Relaxed crystal structures

Pd2AuIn (I4/mmm), relaxed in r2SCAN:
{"group": "I4/mmm", "cell": {"a": 4.186, "c": 7.607}, "sites": [["In", "2a", 0, 0, 0], ["Au", "2b", 0, 0, 0.5], ["Pd", "4d", 0, 0.5, 0.25]]}

Pd4Au3In (P4/mmm), relaxed in r2SCAN:
{"group": "P4/mmm", "cell": {"a": 4.218, "c": 7.384}, "sites": [["In", "1a", 0, 0, 0], ["Au", "1c", 0.5, 0.5, 0], ["Pd", "4i", 0, 0.5, 0.248], ["Au", "1b", 0, 0, 0.5], ["Au", "1d", 0.5, 0.5, 0.5]]}

Pt4Au3In (P4/mmm), relaxed in r2SCAN:
{"group": "P4/mmm", "cell": {"a": 4.101, "c": 7.884}, "sites": [["In", "1a", 0, 0, 0], ["Au", "1c", 0.5, 0.5, 0], ["Pt", "4i", 0, 0.5, 0.2484], ["Au", "1b", 0, 0, 0.5], ["Au", "1d", 0.5, 0.5, 0.5]]}

Pd6Au3In (R-3m), relaxed in r2SCAN:
{"group": "R-3m", "cell": {"a": 5.679, "c": 34.565}, "sites": [["Au", "3a", 0, 0, 0], ["Au", "9e", 0.5, 0, 0], ["Au", "6c", 0, 0, 0.4019], ["Pd", "18h", 0.5004, 0.4996, 0.4011], ["In", "6c", 0, 0, 0.2001], ["Pd", "18h", 0.5007, 0.4993, 0.1994]]}

Au2InTe6 (P-31m), relaxed in r2SCAN:
{"group": "P-31m", "cell": {"a": 7.335, "c": 5.339}, "sites": [["In", "1a", 0, 0, 0], ["Au", "2c", "1/3", "2/3", 0], ["Te", "6k", 0.3415, 0, 0.2884]]}

Pd5CuAu3In (C2/m), relaxed in r2SCAN:
{"group": "C2/m", "cell": {"a": 9.575, "b": 5.764, "c": 12.167, "beta": 109.39}, "sites": [["Au", "2a", 0, 0, 0], ["Au", "2b", 0, 0.5, 0], ["Au", "4e", 0.25, 0.25, 0], ["Au", "4i", 0.413, 0, 0.2116], ["Pd", "4i", 0.9123, 0, 0.2055], ["Pd", "8j", 0.6601, 0.2543, 0.2062], ["In", "4i", 0.8149, 0, 0.3928], ["Cu", "4i", 0.3122, 0, 0.3947], ["Pd", "8j", 0.0746, 0.2528, 0.412]]}

Pd5AgAu3In (C2/m), relaxed in r2SCAN:
{"group": "C2/m", "cell": {"a": 9.682, "b": 5.821, "c": 12.243, "beta": 108.76}, "sites": [["Au", "2a", 0, 0, 0], ["Au", "2b", 0, 0.5, 0], ["Au", "4e", 0.25, 0.25, 0], ["Au", "4i", 0.4102, 0, 0.2047], ["Pd", "4i", 0.9086, 0, 0.2023], ["Pd", "8j", 0.6567, 0.2505, 0.2016], ["In", "4i", 0.8083, 0, 0.3935], ["Ag", "4i", 0.3112, 0, 0.3979], ["Pd", "8j", 0.0637, 0.2462, 0.4037]]}

Pd5AgAu3In (P4/mmm), relaxed in r2SCAN:
{"group": "P4/mmm", "cell": {"a": 4.238, "c": 18.227}, "sites": [["Au", "1a", 0, 0, 0], ["Au", "1c", 0.5, 0.5, 0], ["Pd", "4i", 0, 0.5, 0.1013], ["In", "2g", 0, 0, 0.2008], ["Au", "2h", 0.5, 0.5, 0.2008], ["Pd", "4i", 0, 0.5, 0.2995], ["Ag", "2g", 0, 0, 0.4009], ["Au", "2h", 0.5, 0.5, 0.4008], ["Pd", "2e", 0, 0.5, 0.5]]}

Pd5AgAu3In (P4/nmm), relaxed in r2SCAN:
{"group": "P4/nmm", "origin": 1, "cell": {"a": 4.095, "c": 19.473}, "sites": [["Pd", "2a", 0, 0, 0], ["In", "2c", 0, 0.5, 0.098], ["Pd", "2c", 0, 0.5, 0.9028], ["Pd", "4f", 0, 0, 0.1949], ["Au", "2c", 0, 0.5, 0.2945], ["Ag", "2c", 0, 0.5, 0.7047], ["Au", "4f", 0, 0, 0.4005], ["Pd", "2c", 0, 0.5, 0.4993]]}
